Relaxed surfaces of Zr4ZnGa10Al (P4mm)

Miller indices refer to the conventional cell with roughly a = 4.0 Å, c = 17.2 Å. A slab's termination, or an adsorbate's site, needn't be the most stable one. Unless it was free, the lattice is the bulk crystal's, which may come from another functional.

A (001) slab (1 Al, 10 Ga, 1 Zn and 4 Zr atoms), relaxed in PBEsol with the first 7 atoms held:
16
Lattice="3.9466 0 0 0 3.9466 0 0 0 29.9066" pbc="T T F"
Ga 1.973 0 11.762
Ga 0 1.973 11.762
Zr 0 0 13.772
Ga 1.973 1.973 13.993
Ga 1.973 0 16.129
Ga 0 1.973 16.129
Zn 0 0 18.21
Ga 1.973 0 7.515
Ga 0 1.973 7.515
Al 1.973 1.973 9.606
Zr 0 0 9.777
Zr 1.973 1.973 18.307
Ga 1.973 0 20.279
Ga 0 1.973 20.279
Zr 1.973 1.973 22.211
Ga 0 0 22.522

A (114) slab (5 Al, 50 Ga, 5 Zn and 20 Zr atoms), relaxed in PBEsol with the first 16 atoms held:
80
Lattice="5.5813 0 0 0 20.4385 0 0 0 24.4976" pbc="T T F"
Ga 1.395 3.489 12.225
Ga 4.186 3.489 12.225
Zr 0 5.973 12.179
Ga 2.791 6.029 12.216
Al 2.791 11.186 12.246
Ga 1.395 13.741 12.246
Ga 4.186 13.741 12.246
Zr 2.791 16.187 12.175
Zn 0 0.99 12.261
Zr 2.791 1.083 12.322
Ga 1.395 8.647 12.256
Ga 4.186 8.647 12.256
Zr 0 11.295 12.317
Ga 0 16.372 12.296
Ga 1.395 18.923 12.294
Ga 4.186 18.923 12.294
Ga 1.379 6.618 7.263
Ga 4.203 6.618 7.263
Al 2.791 14.351 7.345
Ga 1.413 16.833 7.299
Ga 4.169 16.833 7.299
Zn 0 4.301 7.419
Ga 2.791 9.366 7.446
Ga 0 19.611 7.503
Zr 2.791 4.181 7.706
Zr 0 9.098 7.665
Ga 1.35 11.759 7.683
Ga 4.232 11.759 7.683
Zr 0 14.384 7.717
Zr 2.791 19.286 7.685
Ga 1.467 1.529 7.765
Ga 4.114 1.529 7.765
Ga 1.389 5.097 9.834
Ga 4.192 5.097 9.834
Ga 0 7.498 9.822
Zr 2.791 7.561 9.847
Ga 1.413 15.313 9.841
Ga 4.168 15.313 9.841
Zr 0 17.759 9.838
Zr 0 2.658 9.945
Al 0 12.724 9.937
Ga 2.791 17.774 9.898
Zn 2.791 2.611 9.99
Ga 1.381 10.158 9.963
Ga 4.2 10.158 9.963
Zr 2.791 12.852 10.004
Ga 1.395 20.404 10.005
Ga 4.186 20.404 10.005
Zr 2.791 4.436 14.47
Ga 0 4.526 14.531
Zr 0 14.637 14.477
Ga 1.421 1.934 14.621
Ga 4.16 1.934 14.621
Ga 1.388 7.161 14.553
Ga 4.194 7.161 14.553
Al 0 9.689 14.616
Ga 1.37 12.153 14.642
Ga 4.211 12.153 14.642
Ga 2.791 14.751 14.563
Ga 1.452 17.388 14.555
Ga 4.129 17.388 14.555
Zr 2.791 9.732 14.671
Zn 2.791 19.973 14.653
Zr 0 19.935 14.787
Zr 0 2.939 16.744
Ga 1.369 5.569 16.789
Ga 4.212 5.569 16.789
Zr 2.791 13.097 16.765
Ga 1.44 15.72 16.836
Ga 4.142 15.72 16.836
Zn 0 17.864 16.841
Zr 0 8.178 16.9
Zr 2.791 18.431 16.894
Al 2.791 7.961 17.079
Ga 1.417 0.473 17.153
Ga 4.165 0.473 17.153
Ga 2.791 2.939 17.194
Ga 1.391 10.596 17.207
Ga 4.191 10.596 17.207
Ga 0 13.086 17.182

A (101) slab (6 Al, 60 Ga, 6 Zn and 24 Zr atoms), relaxed in PBEsol with the first 36 atoms held:
96
Lattice="7.8931 0 0 0 17.57 0 0 0 26.5702" pbc="T T F"
Ga 0 11.446 11.346
Ga 3.947 11.446 11.346
Ga 1.973 2.805 11.379
Ga 5.92 2.805 11.379
Ga 1.973 13.604 11.843
Ga 5.92 13.604 11.843
Ga 0 4.886 11.859
Ga 3.947 4.886 11.859
Zr 0 15.798 12.349
Zr 3.947 15.798 12.349
Zr 1.973 7.022 12.351
Zr 5.92 7.022 12.351
Ga 1.973 0.187 12.8
Ga 5.92 0.187 12.8
Ga 0 8.934 12.792
Ga 3.947 8.934 12.792
Zr 0 2.146 13.252
Zr 3.947 2.146 13.252
Zr 1.973 10.938 13.254
Zr 5.92 10.938 13.254
Ga 1.973 4.443 13.781
Ga 5.92 4.443 13.781
Ga 0 13.161 13.766
Ga 3.947 13.161 13.766
Zn 0 6.471 14.249
Zn 3.947 6.471 14.249
Al 1.973 15.229 14.243
Al 5.92 15.229 14.243
Ga 1.973 8.491 14.714
Ga 5.92 8.491 14.714
Ga 0 17.314 14.723
Ga 3.947 17.314 14.723
Ga 1.973 1.918 15.225
Ga 5.92 1.918 15.225
Ga 0 10.56 15.191
Ga 3.947 10.56 15.191
Ga 1.977 4.386 7.729
Ga 7.887 13.085 7.699
Ga 5.894 14.645 8.042
Ga 1.991 14.654 8.035
Ga 7.869 5.885 8.149
Ga 3.977 5.88 8.152
Zr 1.976 7.897 8.501
Zr 5.918 7.907 8.525
Zr 3.952 16.683 8.542
Zr 7.889 16.68 8.543
Ga 1.97 1.071 8.824
Ga 5.923 1.116 8.816
Ga 0.002 9.871 8.756
Ga 3.941 9.902 8.78
Zr 3.903 3.048 9.433
Zr 0.042 3.063 9.438
Zr 1.942 11.849 9.446
Zr 5.951 11.83 9.455
Ga 3.942 13.978 9.774
Ga 5.925 5.262 9.862
Ga 1.974 5.411 10.083
Ga 0 14.126 10.057
Zn 0.002 7.474 10.404
Zn 3.943 7.49 10.407
Al 1.981 16.139 10.398
Al 5.911 16.16 10.402
Ga 3.953 0.64 10.828
Ga 7.886 0.646 10.828
Ga 1.976 9.408 10.808
Ga 5.918 9.397 10.82
Ga 0.019 3.968 15.466
Ga 1.962 12.695 15.505
Ga 3.937 4.022 15.656
Ga 5.923 12.763 15.663
Zr 1.918 6.116 16.285
Zr 5.974 6.108 16.299
Zr 0.036 14.893 16.254
Zr 3.911 14.896 16.261
Ga 3.932 8.102 16.496
Ga 5.935 16.928 16.46
Zr 3.906 1.254 17.041
Zr 5.949 10.066 17.037
Ga 1.957 16.828 17.047
Zr 0.052 1.369 17.084
Ga 0.008 8.041 17.066
Zr 1.932 10.188 17.089
Ga 2.216 3.428 17.647
Ga 7.687 12.177 17.634
Ga 5.637 3.429 17.719
Ga 4.16 12.173 17.677
Zn 7.882 4.557 17.877
Al 1.965 13.442 17.933
Zn 3.911 5.557 18.189
Al 5.937 14.22 18.171
Ga 5.572 7.626 18.595
Ga 2.277 7.674 18.575
Ga 4.407 16.424 18.602
Ga 7.488 16.47 18.575
Ga 5.912 0.911 18.981
Ga 3.956 9.571 18.965

A (116) slab (6 Al, 60 Ga, 6 Zn and 24 Zr atoms), relaxed in PBEsol with the first 37 atoms held:
96
Lattice="5.5813 0 0 0 23.9476 0 0 0 26.5231" pbc="T T F"
Ga 2.791 15.274 11.043
Ga 1.395 5.754 11.49
Ga 4.186 5.754 11.49
Ga 1.395 17.776 11.538
Ga 4.186 17.776 11.538
Al 2.791 8.246 11.976
Zn 2.791 20.24 11.996
Zr 0 8.339 12.067
Zr 0 20.32 12.074
Ga 1.395 22.697 12.448
Ga 4.186 22.697 12.448
Ga 1.395 10.752 12.475
Ga 4.186 10.752 12.475
Ga 0 1.244 12.935
Zr 2.791 1.196 12.888
Zr 2.791 13.165 12.883
Ga 0 13.323 13.038
Ga 1.395 3.802 13.485
Ga 4.186 3.802 13.485
Ga 1.395 15.825 13.533
Ga 4.186 15.825 13.533
Al 0 6.295 13.972
Zn 0 18.289 13.991
Zr 2.791 6.388 14.062
Zr 2.791 18.368 14.069
Ga 1.395 20.746 14.443
Ga 4.186 20.746 14.443
Ga 1.395 8.801 14.47
Ga 4.186 8.801 14.47
Zr 0 11.214 14.878
Zr 0 23.192 14.883
Ga 2.791 23.24 14.93
Ga 2.791 11.371 15.033
Ga 1.395 1.851 15.481
Ga 4.186 1.851 15.481
Ga 1.395 13.874 15.529
Ga 4.186 13.874 15.529
Ga 1.496 10.117 7.454
Ga 4.085 10.117 7.454
Ga 1.49 22.298 7.526
Ga 4.091 22.298 7.526
Zn 2.791 0.722 7.798
Al 2.791 12.544 7.884
Zr 0 0.506 8.143
Ga 1.404 2.925 8.207
Ga 4.178 2.925 8.207
Zr 0 12.385 8.181
Ga 1.397 14.865 8.231
Ga 4.185 14.865 8.231
Ga 0 5.34 8.775
Ga 0 17.389 8.875
Zr 2.791 5.199 9.049
Zr 2.791 17.139 9.073
Ga 1.426 7.707 9.487
Ga 4.156 7.707 9.487
Ga 1.45 19.665 9.62
Ga 4.132 19.665 9.62
Zn 0 22.094 9.819
Al 0 10.111 9.853
Zr 2.791 10.367 10.127
Zr 2.791 22.278 10.071
Ga 1.411 0.771 10.435
Ga 4.171 0.771 10.435
Ga 1.409 12.801 10.461
Ga 4.172 12.801 10.461
Zr 0 3.185 10.937
Ga 2.791 3.169 10.863
Zr 0 15.193 10.927
Al 2.791 4.344 16.003
Zr 0 4.381 16.046
Zr 0 16.348 16.102
Zn 2.791 16.358 16.059
Ga 1.401 6.793 16.446
Ga 4.18 6.793 16.446
Ga 1.415 18.748 16.447
Ga 4.166 18.748 16.447
Zr 2.791 9.247 16.883
Zr 2.791 21.229 16.871
Ga 0 9.568 17.318
Ga 0 21.537 17.283
Ga 1.431 11.911 17.43
Ga 4.15 11.911 17.43
Ga 1.446 23.879 17.378
Ga 4.135 23.879 17.378
Zr 2.791 2.396 17.961
Zn 0 14.089 18.019
Zr 2.791 14.383 17.984
Al 0 2.23 18.136
Ga 1.414 16.735 18.634
Ga 4.167 16.735 18.634
Ga 1.396 4.697 18.7
Ga 4.185 4.697 18.7
Zr 0 7.157 18.705
Zr 0 19.178 18.7
Ga 2.791 7.036 18.918
Ga 2.791 19.076 18.94

A (116) slab (6 Al, 60 Ga, 6 Zn and 24 Zr atoms), relaxed in PBEsol with the first 40 atoms held:
96
Lattice="5.5813 0 0 0 23.9476 0 0 0 28.4702" pbc="T T F"
Zn 0 2.146 11.948
Al 0 14.1 11.928
Zr 2.791 2.226 12.026
Zr 2.791 14.193 12.019
Ga 1.395 4.603 12.4
Ga 4.186 4.603 12.4
Ga 1.395 16.605 12.427
Ga 4.186 16.605 12.427
Zr 0 7.049 12.84
Zr 0 19.018 12.835
Ga 2.791 7.097 12.887
Ga 2.791 19.176 12.99
Ga 1.395 9.656 13.437
Ga 4.186 9.656 13.437
Ga 1.395 21.679 13.485
Ga 4.186 21.679 13.485
Zn 2.791 0.195 13.943
Al 2.791 12.149 13.924
Zr 0 0.274 14.021
Zr 0 12.241 14.014
Ga 1.395 2.652 14.395
Ga 4.186 2.652 14.395
Ga 1.395 14.654 14.422
Ga 4.186 14.654 14.422
Zr 2.791 5.098 14.835
Zr 2.791 17.067 14.83
Ga 0 5.146 14.882
Ga 0 17.225 14.985
Ga 1.395 7.705 15.433
Ga 4.186 7.705 15.433
Ga 1.395 19.728 15.481
Ga 4.186 19.728 15.481
Al 0 10.197 15.919
Zn 0 22.191 15.938
Zr 2.791 10.29 16.009
Zr 2.791 22.271 16.016
Ga 1.395 0.701 16.39
Ga 4.186 0.701 16.39
Ga 1.395 12.703 16.417
Ga 4.186 12.703 16.417
Ga 1.502 3.897 7.737
Ga 4.079 3.897 7.737
Zn 0 6.428 7.795
Zr 2.791 6.335 8.114
Ga 1.376 8.751 8.119
Ga 4.205 8.751 8.119
Ga 2.791 11.246 8.758
Zr 0 11.041 9.006
Ga 1.409 1.766 9.538
Ga 4.172 1.766 9.538
Ga 1.357 13.586 9.545
Ga 4.225 13.586 9.545
Al 2.791 16.232 9.766
Zr 0 4.271 10.037
Zn 2.791 4.311 10.104
Zr 0 16.176 10.131
Ga 1.418 18.634 10.184
Ga 4.163 18.634 10.184
Ga 1.375 6.691 10.381
Ga 4.207 6.691 10.381
Ga 0 9.052 10.838
Ga 0 21.244 10.847
Zr 2.791 9.079 10.874
Zr 2.791 20.963 11.018
Ga 1.435 23.564 11.438
Ga 4.146 23.564 11.438
Ga 1.396 11.603 11.464
Ga 4.185 11.603 11.464
Zr 0 3.142 16.76
Ga 2.791 3.232 16.857
Zr 0 15.142 16.851
Ga 2.791 15.436 17.347
Ga 1.399 5.761 17.394
Ga 4.182 5.761 17.394
Ga 1.355 17.796 17.393
Ga 4.226 17.796 17.393
Al 2.791 8.22 17.943
Zn 2.791 19.995 17.915
Zr 0 20.315 17.938
Zr 0 8.258 17.98
Ga 1.404 10.628 18.397
Ga 4.178 10.628 18.397
Ga 1.391 22.663 18.596
Ga 4.19 22.663 18.596
Zr 2.791 1.218 18.689
Zr 2.791 13.016 18.77
Ga 0 13.183 18.924
Ga 0 1.126 19.117
Ga 1.411 3.766 19.269
Ga 4.17 3.766 19.269
Zr 2.791 6.248 19.88
Al 0 6.072 20.048
Ga 1.397 8.539 20.644
Ga 4.184 8.539 20.644
Zr 0 10.978 20.659
Ga 2.791 10.898 20.874

A (113) slab (5 Al, 50 Ga, 5 Zn and 20 Zr atoms), relaxed in PBEsol with the first 28 atoms held:
80
Lattice="5.5813 0 0 2.7906 19.0583 0 0 0 27.3166" pbc="T T F"
Ga 1.395 8.849 11.613
Ga 4.186 8.849 11.613
Zn 2.791 6.374 11.956
Zr 5.581 6.474 12.005
Ga 1.395 3.891 12.296
Ga 4.186 3.891 12.296
Zr 5.581 1.161 12.514
Ga 2.791 1.36 12.611
Ga 4.186 17.801 12.884
Ga 6.977 17.801 12.884
Al 2.791 15.265 13.198
Zr 5.581 15.382 13.255
Ga 4.186 12.746 13.519
Ga 6.977 12.746 13.519
Ga 2.791 10.144 13.8
Zr 5.581 10.084 13.77
Ga 1.395 7.623 14.12
Ga 4.186 7.623 14.12
Zn 5.581 5.148 14.463
Zr 2.791 5.248 14.512
Ga 1.395 2.666 14.803
Ga 4.186 2.666 14.803
Zr 5.581 18.994 15.021
Ga 5.581 0.134 15.118
Ga 4.186 16.575 15.391
Ga 6.977 16.575 15.391
Al 5.581 14.039 15.705
Zr 2.791 14.156 15.762
Ga 1.379 1.214 7.693
Ga 4.204 1.213 7.695
Zr 5.581 3.684 7.733
Ga 2.79 4.092 7.696
Al 2.791 17.828 7.967
Zr 5.582 17.881 8.329
Ga 4.233 15.246 8.623
Ga 6.931 15.246 8.622
Ga 2.791 12.837 8.66
Ga 4.199 10.126 8.801
Ga 6.965 10.127 8.801
Zr 5.582 12.61 8.898
Zn 5.582 7.88 9.331
Zr 2.791 7.765 9.517
Ga 1.379 5.182 9.761
Ga 4.203 5.182 9.759
Zr 2.791 2.391 10.074
Ga 5.582 2.536 10.132
Ga 4.167 19.049 10.336
Ga 6.996 19.049 10.336
Al 5.581 16.508 10.729
Zr 2.791 16.626 10.758
Ga 4.205 13.937 11.064
Ga 6.959 13.938 11.064
Ga 5.581 11.243 11.218
Zr 2.791 11.332 11.275
Ga 4.185 11.557 15.98
Ga 6.978 11.557 15.98
Zr 2.791 8.847 16.232
Ga 5.581 8.941 16.285
Ga 1.418 6.397 16.687
Ga 4.162 6.396 16.687
Zn 2.79 4.071 17.039
Zr 5.581 4.038 17.057
Ga 1.433 1.514 17.155
Ga 4.149 1.514 17.156
Zr 2.79 17.704 17.514
Ga 5.581 17.606 17.911
Zr 5.581 12.82 18.18
Ga 4.189 15.24 18.153
Ga 6.972 15.241 18.152
Ga 4.207 10.244 18.39
Ga 6.955 10.243 18.39
Al 2.79 12.663 18.375
Zr 5.58 7.631 18.682
Ga 2.79 7.665 19.131
Zr 2.789 2.763 19.389
Ga 1.395 5.209 19.417
Ga 4.184 5.209 19.416
Ga 1.352 0.346 19.475
Ga 4.225 0.345 19.476
Zn 5.579 2.688 19.665

A (001) slab (1 Al, 10 Ga, 1 Zn and 4 Zr atoms), relaxed in PBEsol with the first 8 atoms held:
16
Lattice="3.9466 0 0 0 3.9466 0 0 0 29.9853" pbc="T T F"
Ga 1.973 0 11.654
Ga 0 1.973 11.654
Zr 1.973 1.973 13.711
Ga 0 0 13.777
Ga 1.973 0 15.992
Ga 0 1.973 15.992
Al 1.973 1.973 18.114
Zr 0 0 18.244
Ga 1.973 0 7.551
Ga 0 1.973 7.551
Zn 0 0 9.663
Zr 1.973 1.973 9.675
Ga 1.973 0 20.258
Ga 0 1.973 20.258
Zr 0 0 22.176
Ga 1.973 1.973 22.538

A (113) slab (5 Al, 50 Ga, 5 Zn and 20 Zr atoms), relaxed in PBEsol with the first 28 atoms held:
80
Lattice="5.5813 0 0 2.7906 19.0583 0 0 0 27.2706" pbc="T T F"
Zr 2.791 17.768 11.509
Ga 5.581 17.966 11.606
Ga 4.186 15.349 11.879
Ga 6.977 15.349 11.879
Al 2.791 12.814 12.193
Zr 5.581 12.93 12.25
Ga 4.186 10.294 12.514
Ga 6.977 10.294 12.514
Zr 5.581 7.632 12.765
Ga 2.791 7.692 12.795
Ga 1.395 5.171 13.115
Ga 4.186 5.171 13.115
Zn 5.581 2.696 13.458
Zr 2.791 2.796 13.507
Ga 1.395 0.214 13.798
Ga 4.186 0.214 13.798
Zr 5.581 16.542 14.016
Ga 2.791 16.741 14.113
Ga 4.186 14.123 14.386
Ga 6.977 14.123 14.386
Al 5.581 11.588 14.7
Zr 2.791 11.704 14.757
Ga 1.395 9.068 15.021
Ga 4.186 9.068 15.021
Zr 2.791 6.406 15.272
Ga 5.581 6.466 15.302
Ga 1.395 3.946 15.622
Ga 4.186 3.946 15.622
Ga 2.792 10.074 7.573
Ga 1.386 7.604 7.792
Ga 4.197 7.605 7.791
Ga 4.17 12.548 7.809
Ga 6.995 12.548 7.808
Zr 5.582 10.092 7.903
Zn 5.582 5.326 8.212
Zr 2.792 5.271 8.557
Ga 1.459 2.679 8.937
Ga 4.126 2.679 8.933
Ga 5.582 0.299 8.957
Ga 4.203 16.653 9.145
Ga 6.961 16.653 9.146
Zr 2.791 0.049 9.167
Al 5.582 14.295 9.428
Zr 2.791 14.22 9.737
Ga 4.191 11.428 10.131
Ga 6.969 11.428 10.131
Zr 2.79 8.846 10.302
Ga 5.581 8.813 10.251
Ga 1.381 6.446 10.552
Ga 4.2 6.446 10.553
Zn 2.792 4.017 11.013
Zr 5.582 4.061 10.951
Ga 1.379 1.403 11.344
Ga 4.201 1.405 11.343
Zn 2.791 1.601 16.046
Zr 5.582 1.539 16.107
Ga 4.245 18.052 16.232
Ga 6.919 18.052 16.232
Zr 2.791 15.294 16.493
Ga 5.581 15.416 16.539
Ga 4.156 12.843 16.945
Ga 7.006 12.843 16.945
Al 2.79 10.278 17.162
Zr 5.581 10.481 17.197
Zr 5.581 5.147 17.676
Ga 1.396 7.763 17.669
Ga 4.186 7.763 17.669
Ga 2.791 5.158 18.025
Zr 2.791 0.29 18.441
Ga 1.407 2.758 18.381
Ga 4.175 2.758 18.382
Zn 2.791 18.86 18.462
Ga 4.222 16.694 18.664
Ga 6.941 16.694 18.662
Zr 5.581 14.072 18.921
Ga 2.791 14.094 19.341
Ga 4.179 11.647 19.602
Ga 6.984 11.647 19.603
Zr 2.791 9.243 19.678
Al 5.582 9.152 19.792

A (213) slab (7 Al, 70 Ga, 7 Zn and 28 Zr atoms), relaxed in PBEsol with the first 42 atoms held:
112
Lattice="8.8248 0 0 -1.765 17.9211 0 0 0 26.5677" pbc="T T F"
Zr 0 2.606 11.133
Zr -0.882 11.558 11.136
Ga 7.06 5.018 11.311
Ga 6.177 13.913 11.331
Ga 5.295 7.394 11.5
Ga 4.412 16.214 11.543
Ga 4.412 0.685 11.727
Ga 3.53 9.684 11.715
Al 2.647 2.991 11.938
Zn 1.765 11.925 11.946
Ga 0.882 5.279 12.154
Ga 0 14.174 12.174
Zr 7.942 7.719 12.323
Zr 7.06 16.686 12.321
Ga 7.06 0.946 12.57
Ga 6.177 9.945 12.558
Zr 5.295 3.128 12.819
Zr 4.412 12.079 12.822
Ga 3.53 5.539 12.997
Ga 2.647 14.434 13.017
Ga 1.765 7.916 13.186
Ga 0.882 16.736 13.229
Ga 0.882 1.207 13.413
Ga 0 10.205 13.402
Al 7.942 3.512 13.624
Zn 7.06 12.446 13.632
Ga 6.177 5.8 13.84
Ga 5.295 14.695 13.86
Zr 4.412 8.24 14.009
Zr 3.53 17.207 14.007
Ga 2.647 10.466 14.245
Ga 3.53 1.468 14.256
Zr 1.765 3.649 14.505
Zr 0.882 12.601 14.508
Ga 0 6.061 14.683
Ga -0.882 14.956 14.704
Ga 7.06 8.437 14.872
Ga 6.177 17.257 14.916
Ga 6.177 1.728 15.099
Ga 5.295 10.727 15.088
Al 4.412 4.034 15.31
Zn 3.53 12.968 15.318
Ga 7.846 8.457 7.505
Ga 6.974 17.378 7.518
Zr 6.953 1.554 7.862
Zr 6.038 10.486 7.855
Ga 5.34 3.852 8.043
Ga 4.49 12.792 8.097
Ga 3.576 5.644 8.34
Ga 1.601 8.759 8.316
Ga 0.724 17.647 8.332
Al 0.881 1.878 8.355
Zn -0.042 10.793 8.415
Ga 2.681 14.512 8.369
Ga 7.844 4.204 8.86
Ga 4.26 8.76 8.906
Ga 6.938 13.103 8.911
Ga 3.404 17.738 8.94
Zr 6.139 6.662 9.011
Zr 5.234 15.618 9.005
Ga 0.097 6.783 9.4
Zr 2.678 11.054 9.426
Ga -0.798 15.654 9.448
Zr 3.543 2.085 9.45
Ga 1.707 4.414 9.625
Ga 0.836 13.315 9.659
Ga 7.954 0.151 10.011
Ga 7.063 9.119 10.012
Al 6.168 2.36 10.316
Zn 5.291 11.209 10.328
Ga 4.49 4.714 10.599
Zr 2.647 7.175 10.633
Ga 3.603 13.616 10.629
Zr 1.775 16.134 10.61
Ga 0.88 9.4 10.843
Ga 1.756 0.419 10.856
Ga 2.624 6.298 15.48
Ga 1.755 15.21 15.476
Zr 0.887 8.794 15.669
Zr 0.015 17.744 15.681
Ga -0.014 1.97 15.922
Ga -0.893 10.976 15.926
Zr 7.043 4.193 16.247
Ga 5.192 6.629 16.224
Ga 4.293 15.54 16.207
Zr 6.158 13.158 16.262
Ga 4.418 0.028 16.49
Ga 3.526 9.059 16.479
Ga 2.551 2.333 16.967
Ga 1.641 11.331 16.96
Ga 8.037 6.989 17.174
Ga 7.16 15.901 17.194
Al 0.829 4.609 17.28
Zr 6.147 9.245 17.348
Zn -0.048 13.592 17.318
Zr 7.028 0.272 17.364
Zr 3.617 4.774 17.809
Zr 2.761 13.724 17.833
Ga 5.318 2.563 17.87
Ga 1.857 7.1 17.908
Ga 4.455 11.544 17.862
Ga 0.973 15.993 17.879
Ga 8.043 2.652 18.399
Ga 7.136 11.663 18.406
Ga 0.869 0.477 18.494
Al 6.181 5.826 18.504
Ga -0.022 9.522 18.472
Zn 5.291 14.747 18.467
Ga 4.319 7.509 18.803
Ga 3.446 16.392 18.796
Zr 3.595 0.693 18.907
Zr 2.694 9.711 18.897

A (105) slab (4 Al, 40 Ga, 4 Zn and 16 Zr atoms), relaxed in PBEsol with the first 24 atoms held:
64
Lattice="3.9466 0 0 0 26.125 0 0 0 25.0647" pbc="T T F"
Zr 0 11.221 10.873
Zr 1.973 24.29 10.881
Ga 1.973 0.941 11.069
Ga 0 14.029 11.099
Zr 1.973 3.779 11.329
Zr 0 16.837 11.324
Ga 1.973 6.764 11.759
Ga 0 19.872 11.811
Al 1.973 9.646 12.069
Zn 0 22.726 12.089
Ga 1.973 12.539 12.392
Ga 0 25.575 12.362
Ga 0 2.332 12.673
Ga 1.973 15.491 12.784
Ga 0 5.274 13.052
Ga 1.973 18.381 13.104
Zr 0 8.24 13.46
Zr 1.973 21.309 13.467
Ga 0 11.048 13.685
Ga 1.973 24.085 13.655
Zr 1.973 0.798 13.915
Zr 0 13.856 13.91
Ga 1.973 3.784 14.345
Ga 0 16.891 14.397
Ga 0 11.524 7.791
Ga 0 8.868 7.908
Ga 1.973 24.612 7.912
Ga 1.973 21.951 7.973
Ga 1.973 4.057 8.231
Zr 1.973 1.236 8.332
Ga 0 17.128 8.256
Zr 0 14.288 8.362
Zr 1.973 6.855 8.846
Zr 0 19.919 8.836
Ga 1.973 9.809 9.298
Al 1.973 12.647 9.394
Ga 0 22.861 9.387
Zn 0 25.743 9.394
Ga 0 2.534 9.655
Ga 1.973 15.616 9.67
Ga 0 5.235 9.854
Ga 1.973 18.342 9.915
Ga 0 8.14 10.596
Ga 1.973 21.225 10.636
Al 1.973 6.583 14.596
Zn 0 19.667 14.635
Ga 1.973 9.42 15.131
Ga 0 22.474 15.081
Ga 0 25.544 15.444
Ga 0 2.197 15.502
Ga 1.973 12.523 15.474
Ga 1.973 15.289 15.603
Zr 0 5.142 16.051
Zr 1.973 18.207 16.081
Zr 0 10.868 16.38
Zr 1.973 23.905 16.361
Ga 1.973 21.077 16.469
Ga 0 8.07 16.579
Al 1.973 3.061 16.991
Ga 0 13.614 17.035
Zn 0 16.185 17.004
Ga 1.973 0.47 17.085
Ga 1.973 6.57 17.332
Ga 0 19.619 17.336

A (101) slab (3 Al, 30 Ga, 3 Zn and 12 Zr atoms), relaxed in PBEsol with the first 20 atoms held:
48
Lattice="3.9466 0 0 0 17.57 0 0 0 26.0691" pbc="T T F"
Ga 0 0.631 10.878
Ga 1.973 9.377 10.869
Ga 0 11.446 11.346
Ga 1.973 2.805 11.379
Ga 1.973 13.604 11.843
Ga 0 4.886 11.859
Zr 0 15.798 12.349
Zr 1.973 7.022 12.351
Ga 1.973 0.187 12.8
Ga 0 8.934 12.792
Zr 0 2.146 13.252
Zr 1.973 10.938 13.254
Ga 1.973 4.443 13.781
Ga 0 13.161 13.766
Zn 0 6.471 14.249
Al 1.973 15.229 14.243
Ga 1.973 8.491 14.714
Ga 0 17.314 14.723
Ga 1.973 1.918 15.225
Ga 0 10.56 15.191
Ga 0 13.117 7.716
Ga 1.973 4.389 7.751
Ga 1.973 14.695 7.93
Ga 0 5.945 7.963
Zr 1.973 7.875 8.506
Zr 0 16.649 8.534
Ga 1.973 1.062 8.834
Ga 0 9.846 8.787
Zr 0 3.065 9.403
Zr 1.973 11.844 9.424
Ga 1.973 5.378 10.097
Ga 0 14.09 10.084
Zn 0 7.481 10.407
Al 1.973 16.178 10.407
Ga 0 3.959 15.628
Ga 1.973 12.711 15.609
Zr 1.973 6.108 16.2
Zr 0 14.86 16.159
Ga 0 8.09 16.709
Ga 1.973 16.863 16.693
Zr 0 1.258 17.113
Zr 1.973 10.091 17.099
Ga 1.973 3.398 17.584
Ga 0 12.151 17.615
Zn 0 5.182 17.977
Al 1.973 13.856 18.015
Ga 1.973 7.683 18.553
Ga 0 16.402 18.569
